Relaxed surfaces of AgFeS2 (I-42d)

Miller indices refer to the conventional cell with roughly a = 5.7 Å, c = 10.3 Å. A slab's termination, or an adsorbate's site, needn't be the most stable one. Unless it was free, the lattice is the bulk crystal's, which may come from another functional.

A (100) slab (6 Ag, 6 Fe and 12 S atoms), relaxed in r2SCAN with the first 12 atoms held:
24
Lattice="5.6533 0 0 0 10.3983 0 0 0 22.88" pbc="T T F"
Fe 2.827 0 10.027
Fe 0 2.6 10.027
Ag 2.827 5.199 10.027
Ag 0 7.799 10.027
S 4.24 1.3 11.187
S 1.161 3.899 11.44
S 1.666 9.098 11.44
S 4.24 6.499 11.693
Ag 0 0 12.853
Ag 2.827 2.6 12.853
Fe 0 5.199 12.853
Fe 2.827 7.799 12.853
S 1.736 6.818 8.538
Ag 2.904 2.608 8.561
S 4.749 4.059 8.642
S 3.993 9.092 8.672
S 1.179 1.028 8.9
Fe 2.927 7.792 9.996
Fe 2.928 0.006 12.884
S 1.18 6.77 13.98
S 4.749 3.739 14.237
S 3.994 9.105 14.208
S 1.736 0.98 14.343
Ag 2.905 5.189 14.32

A (100) slab with CO added as an adsorbate (6 Ag, 1 C, 6 Fe, 1 O and 12 S atoms), relaxed in r2SCAN with the first 14 atoms held:
26
Lattice="5.6533 0 0 0 10.3983 0 0 0 22.88" pbc="T T F"
Ag 2.904 2.608 7.311
S 1.736 6.818 7.288
S 4.749 4.059 7.392
S 3.993 9.092 7.422
S 1.179 1.028 7.65
Fe 2.927 7.792 8.746
Fe 2.827 0 8.777
Fe 0 2.6 8.777
Ag 2.827 5.199 8.777
Ag 0 7.799 8.777
S 4.24 1.3 9.937
S 1.161 3.899 10.19
S 1.666 9.098 10.19
S 4.24 6.499 10.443
Ag 2.693 2.435 11.606
Fe 2.798 7.751 11.636
Fe 5.633 5.104 11.677
Ag 4.998 0.911 12.391
S 1.149 6.701 12.755
Ag 2.819 5.067 13.024
S 4.115 8.995 12.955
Fe 2.332 10.167 13.005
S 4.679 3.655 13.068
S 1.437 1.58 13.555
C 1.571 9.415 14.436
O 1.166 8.987 15.411

A (100) slab (6 Ag, 6 Fe and 12 S atoms, net moment 2 μB), relaxed in r2SCAN with the first 14 atoms held:
24
Lattice="5.6533 0 0 0 10.3983 0 0 0 22.88" pbc="T T F"
Ag 2.904 2.608 7.311
S 1.736 6.818 7.288
S 4.749 4.059 7.392
S 3.993 9.092 7.422
S 1.179 1.028 7.65
Fe 2.927 7.792 8.746
Fe 2.827 0 8.777
Fe 0 2.6 8.777
Ag 2.827 5.199 8.777
Ag 0 7.799 8.777
S 4.24 1.3 9.937
S 1.161 3.899 10.19
S 1.666 9.098 10.19
S 4.24 6.499 10.443
Ag 3.057 2.989 11.62
Fe 2.854 7.782 11.636
Fe 0.093 5.2 11.694
Fe 2.768 0.088 11.785
Ag 5.484 0.621 12.098
S 1.221 6.809 12.798
S 4.04 9.101 12.903
S 1.81 1.4 13.185
S 4.849 3.841 13.184
Ag 3.024 5.342 13.245
